Relaxed structures: I4/mcm KN3(100) on F-43m ZnS(110)

3 cells of KN3(100) on 6 of ZnS(110), with [001] along [1-1-2]; the film is strained by +2.4% and −4.8% in the plane and +2.9% along its normal. The learned potential PET-MAD placed the film on the substrate, for up to three pairs of terminations. DFT then relaxed up to 6 Å on each side of the interface, with the rest of the substrate held and the rest of the film rigid, and the same atoms of each slab alone.

The interface (36 K, 108 N, 60 S and 60 Zn atoms), relaxed in r2SCAN+rVV10:
264
Lattice="3.7975 5.3705 0 -15.19 10.7409 0 0 0 50.4" pbc="T T F"
S -3.799 4.121 7.069
S -0.002 4.121 7.069
S -11.394 9.491 7.069
S -7.597 9.491 7.069
S -3.799 9.491 7.069
S -11.394 14.861 7.069
Zn -1.902 3.068 7.634
Zn 1.896 3.067 7.634
Zn -9.497 8.438 7.634
Zn -5.699 8.438 7.634
Zn -1.902 8.438 7.634
Zn -9.497 13.809 7.634
Zn -3.796 5.366 9.009
Zn 0.002 5.366 9.009
Zn -11.391 10.737 9.009
Zn -7.593 10.737 9.009
Zn -3.796 10.737 9.009
Zn -11.391 16.107 9.009
S -1.898 1.343 9.111
S -9.493 6.714 9.111
S -5.695 6.714 9.111
S -1.898 6.714 9.111
S -13.29 12.084 9.111
S -9.493 12.084 9.111
Zn -1.898 2.696 11.017
Zn 1.9 2.696 11.017
S -3.796 4.047 10.968
S 0.001 4.047 10.968
Zn -9.493 8.066 11.017
Zn -5.695 8.066 11.017
Zn -1.898 8.066 11.017
S -11.391 9.418 10.968
S -7.594 9.418 10.968
S -3.796 9.418 10.968
Zn -9.493 13.437 11.017
S -11.391 14.788 10.968
Zn 0 0 12.888
S -1.899 1.343 12.888
Zn -7.595 5.37 12.888
Zn -3.798 5.371 12.888
Zn 0 5.37 12.888
S -9.494 6.713 12.888
S -5.696 6.713 12.888
S -1.899 6.713 12.888
Zn -11.393 10.741 12.888
Zn -7.595 10.741 12.888
S -13.291 12.084 12.888
S -9.494 12.084 12.888
Zn -1.899 2.685 14.787
Zn 1.899 2.685 14.787
S -3.798 4.028 14.787
S 0 4.028 14.787
Zn -9.494 8.056 14.787
Zn -5.696 8.056 14.787
Zn -1.899 8.056 14.787
S -11.393 9.398 14.787
S -7.595 9.398 14.787
S -3.798 9.398 14.787
Zn -9.494 13.426 14.787
S -11.393 14.769 14.787
Zn 0 0 16.685
S -1.899 1.343 16.685
Zn -7.595 5.37 16.685
Zn -3.798 5.371 16.685
Zn 0 5.37 16.685
S -9.494 6.713 16.685
S -5.696 6.713 16.685
S -1.899 6.713 16.685
Zn -11.393 10.741 16.685
Zn -7.595 10.741 16.685
S -13.291 12.084 16.685
S -9.494 12.084 16.685
Zn -1.899 2.685 18.584
Zn 1.899 2.685 18.584
S -3.798 4.028 18.584
S 0 4.028 18.584
Zn -9.494 8.056 18.584
Zn -5.696 8.056 18.584
Zn -1.899 8.056 18.584
S -11.393 9.398 18.584
S -7.595 9.398 18.584
S -3.798 9.398 18.584
Zn -9.494 13.426 18.584
S -11.393 14.769 18.584
Zn -3.787 5.401 20.429
S -1.886 1.334 20.469
Zn -7.59 5.396 20.491
Zn -0.009 5.4 20.454
S -9.493 6.734 20.493
S -5.676 6.744 20.502
S -1.905 6.765 20.518
Zn -11.418 10.711 20.507
Zn -7.593 10.755 20.469
S -13.309 12.071 20.471
S -9.511 12.055 20.499
Zn -11.385 16.078 20.463
S -3.775 4.015 22.324
S -0.009 4.047 22.33
S -11.364 14.622 22.309
Zn -1.864 2.67 22.383
Zn 1.86 2.665 22.389
Zn -9.526 8.092 22.402
Zn -5.652 8.121 22.4
Zn -1.935 8.135 22.437
S -11.47 9.355 22.403
S -7.576 9.387 22.355
S -3.792 9.535 22.489
Zn -9.465 13.229 22.538
Zn -0.013 0.265 23.68
Zn -3.756 5.764 23.718
Zn 0.003 5.552 24.052
Zn -7.469 10.807 24.141
Zn -7.623 5.774 24.212
Zn -11.52 10.798 24.215
S -1.86 1.38 24.271
S -13.378 12.134 24.295
S -1.894 6.839 24.365
S -5.6 6.875 24.355
S -9.562 6.96 24.387
S -9.5 11.901 24.447
N 0.022 4.601 25.865
N -12.029 9.725 26.03
N -7.103 9.767 26.028
N -3.765 10.668 26.351
N -11.697 13.663 26.625
N -6.429 9.209 26.813
N -12.779 10.133 26.845
N -0.388 5.068 26.869
K 0.765 2.324 27.065
N -1.992 2.648 27.101
N -8.151 6.024 27.068
K -2.622 8.289 27.067
K -9.562 9.543 27.109
K -7.816 12.406 27.076
K 2.456 5.327 27.208
K -4.95 6.033 27.293
N -11.086 12.923 27.281
N -2.97 3.121 27.504
N -5.786 8.662 27.625
N -13.52 10.515 27.664
N -8.735 6.743 27.782
N -0.748 5.485 27.896
N -3.962 3.608 27.953
N -10.461 12.171 27.959
N -11.272 8.743 29.321
N -8.045 10.444 29.33
N 2.06 3.364 29.378
N -6.391 5.108 29.435
N -3.15 6.874 29.389
N -1.181 1.531 29.565
K -2.1 4.255 30.123
K -0.26 7.007 30.111
K -7.22 7.797 30.143
K -5.311 10.449 30.079
K -12.157 11.391 30.143
K -10.296 14.097 30.059
N 1.396 3.807 30.244
N -10.639 8.268 30.191
N -8.691 10.915 30.194
N -5.693 4.672 30.274
N -3.777 7.358 30.256
N -0.48 1.058 30.377
N -4.993 4.232 31.109
N 0.729 4.258 31.1
N -10.002 7.792 31.059
N -4.409 7.842 31.123
N -9.336 11.388 31.054
N 0.234 0.578 31.184
N -2.641 2.454 32.296
N -7.705 6.034 32.296
N -1.57 6.007 32.299
N -12.768 9.614 32.296
N -6.633 9.587 32.299
N -11.696 13.167 32.299
K 0.433 2.439 33.266
N -3.048 2.888 33.309
N -1.148 5.571 33.308
K -4.63 6.019 33.266
N -8.111 6.468 33.309
N -6.211 9.151 33.308
K -9.693 9.599 33.266
N -13.174 10.049 33.309
N -11.275 12.732 33.308
K 2.329 5.127 33.353
K -2.735 8.707 33.353
K -7.798 12.287 33.353
N -3.459 3.32 34.323
N -0.733 5.14 34.32
N -8.522 6.9 34.323
N -5.797 8.72 34.32
N -13.585 10.48 34.323
N -10.86 12.301 34.32
N -0.937 1.531 35.416
N 1.789 3.349 35.413
N -6 5.112 35.416
N -3.274 6.929 35.413
N -11.063 8.692 35.416
N -8.338 10.509 35.413
N -0.515 1.096 36.425
N 1.383 3.783 36.426
N -5.578 4.676 36.425
K -0.2 6.914 36.384
N -3.68 7.364 36.426
N -10.642 8.256 36.425
K -5.263 10.495 36.384
N -8.744 10.944 36.426
K -10.326 14.075 36.384
K -2.102 4.231 36.471
K -7.165 7.812 36.471
K -12.228 11.392 36.471
N -0.101 0.665 37.438
N -5.164 4.245 37.438
N 0.972 4.215 37.44
N -10.227 7.825 37.438
N -4.092 7.795 37.44
N -9.155 11.375 37.44
N -2.399 2.429 38.656
N -7.463 6.01 38.656
N -1.779 6.029 38.656
N -12.526 9.59 38.656
N -6.843 9.609 38.656
N -11.906 13.189 38.656
N -3.066 2.902 39.498
N -1.118 5.553 39.501
N -8.13 6.482 39.498
N -6.182 9.133 39.501
N -13.193 10.063 39.498
N -11.245 12.714 39.501
K 0.436 2.439 39.611
K -4.627 6.02 39.611
K -9.691 9.6 39.611
K 2.334 5.126 39.662
K -2.729 8.706 39.662
K -7.792 12.287 39.662
N -3.729 3.371 40.347
N -8.792 6.952 40.347
N -13.855 10.532 40.347
N -0.462 5.08 40.353
N -5.525 8.66 40.353
N -10.588 12.241 40.353
N -1.228 1.616 41.9
N 2.106 3.262 41.899
N -6.291 5.196 41.9
N -2.957 6.842 41.899
N -11.355 8.776 41.9
N -8.021 10.422 41.899
K -2.096 4.229 42.522
K -0.192 6.909 42.522
K -7.159 7.809 42.522
K -5.256 10.489 42.522
K -12.223 11.39 42.522
K -10.319 14.07 42.522
N -0.458 1.063 42.61
N 1.335 3.809 42.611
N -5.521 4.643 42.61
N -3.729 7.389 42.611
N -10.585 8.224 42.61
N -8.792 10.969 42.611
N 0.302 0.517 43.304
N -4.762 4.097 43.304
N 0.574 4.349 43.309
N -9.825 7.677 43.304
N -4.489 7.929 43.309
N -9.553 11.51 43.309

The strained slab of I4/mcm KN3(100) alone (36 K and 108 N atoms), relaxed in r2SCAN+rVV10:
144
Lattice="3.7975 5.3705 0 -15.19 10.7409 0 0 0 30.24" pbc="T T F"
N -2.23 2.302 6.68
N -7.294 5.881 6.68
N -1.98 6.154 6.679
N -12.357 9.462 6.679
N -7.043 9.735 6.678
N -12.106 13.316 6.678
N -2.992 2.849 7.371
N -1.216 5.609 7.371
N -8.056 6.429 7.372
N -6.28 9.189 7.371
N -13.119 10.01 7.372
N -11.343 12.77 7.371
K 0.427 2.44 7.485
K 2.328 5.124 7.487
K -4.637 6.02 7.485
K -2.737 8.704 7.487
K -9.7 9.601 7.485
K -7.8 12.284 7.487
N -3.764 3.404 8.082
N -0.444 5.057 8.082
N -8.828 6.984 8.082
N -5.508 8.637 8.083
N -13.89 10.564 8.082
N -10.571 12.218 8.083
N -1.205 1.584 9.656
N 2.057 3.297 9.656
N -6.269 5.164 9.656
N -3.007 6.877 9.656
N -11.332 8.744 9.656
N -8.07 10.457 9.656
K -0.207 6.917 10.323
K -5.271 10.498 10.323
K -10.334 14.078 10.323
K -2.105 4.231 10.385
K -7.169 7.812 10.385
K -12.232 11.392 10.385
N -0.542 1.112 10.506
N 1.396 3.772 10.506
N -5.606 4.692 10.506
N -3.667 7.352 10.506
N -10.669 8.272 10.506
N -8.731 10.932 10.506
N 0.124 0.637 11.349
N -4.939 4.217 11.349
N 0.732 4.249 11.349
N -10.003 7.797 11.349
N -4.332 7.83 11.349
N -9.396 11.41 11.349
N -2.645 2.457 12.549
N -7.709 6.038 12.549
N -12.772 9.618 12.549
N -1.573 6.01 12.553
N -6.637 9.591 12.553
N -11.7 13.171 12.553
K 0.429 2.443 13.52
K -4.634 6.023 13.52
K -9.697 9.603 13.52
N -3.051 2.892 13.563
K 2.325 5.13 13.607
N -1.152 5.575 13.561
N -8.115 6.472 13.563
K -2.738 8.711 13.607
N -6.215 9.155 13.561
N -13.178 10.053 13.563
K -7.802 12.291 13.607
N -11.278 12.736 13.561
N -3.462 3.323 14.577
N -0.737 5.144 14.574
N -8.526 6.904 14.577
N -5.8 8.724 14.574
N -13.589 10.484 14.577
N -10.864 12.305 14.574
N -0.94 1.535 15.67
N 1.785 3.353 15.667
N -6.004 5.115 15.67
N -3.278 6.933 15.667
N -11.067 8.696 15.67
N -8.341 10.513 15.667
K -0.203 6.918 16.637
K -5.267 10.498 16.637
K -10.33 14.079 16.637
N -0.519 1.099 16.679
N 1.379 3.787 16.68
K -2.106 4.235 16.724
N -5.582 4.68 16.679
N -3.684 7.367 16.68
K -7.169 7.816 16.724
N -10.646 8.26 16.679
N -8.748 10.948 16.68
K -12.232 11.396 16.724
N -0.104 0.668 17.691
N -5.168 4.249 17.691
N 0.968 4.218 17.694
N -10.231 7.829 17.691
N -4.095 7.799 17.694
N -9.159 11.379 17.694
N -2.403 2.433 18.91
N -7.467 6.014 18.91
N -1.783 6.032 18.91
N -12.53 9.594 18.91
N -6.846 9.613 18.91
N -11.91 13.193 18.91
N -3.07 2.906 19.752
N -1.122 5.557 19.755
N -8.134 6.486 19.752
N -6.185 9.137 19.755
N -13.197 10.066 19.752
N -11.249 12.717 19.755
K 0.432 2.443 19.864
K 2.331 5.13 19.916
K -4.631 6.023 19.864
K -2.733 8.71 19.916
K -9.694 9.604 19.864
K -7.796 12.29 19.916
N -3.732 3.375 20.601
N -0.465 5.084 20.606
N -8.796 6.956 20.601
N -5.529 8.664 20.606
N -13.859 10.536 20.601
N -10.592 12.245 20.606
N -1.232 1.619 22.154
N 2.103 3.265 22.152
N -6.295 5.2 22.154
N -2.961 6.846 22.152
N -11.358 8.78 22.154
N -8.024 10.426 22.152
K -2.1 4.233 22.776
K -0.196 6.913 22.775
K -7.163 7.813 22.776
K -5.259 10.493 22.775
K -12.226 11.393 22.776
K -10.323 14.074 22.775
N -0.462 1.067 22.864
N 1.331 3.813 22.865
N -5.525 4.647 22.864
N -3.732 7.393 22.865
N -10.588 8.228 22.864
N -8.796 10.973 22.865
N 0.298 0.521 23.558
N -4.765 4.101 23.558
N 0.57 4.353 23.563
N -9.829 7.681 23.558
N -4.493 7.933 23.563
N -9.556 11.514 23.563
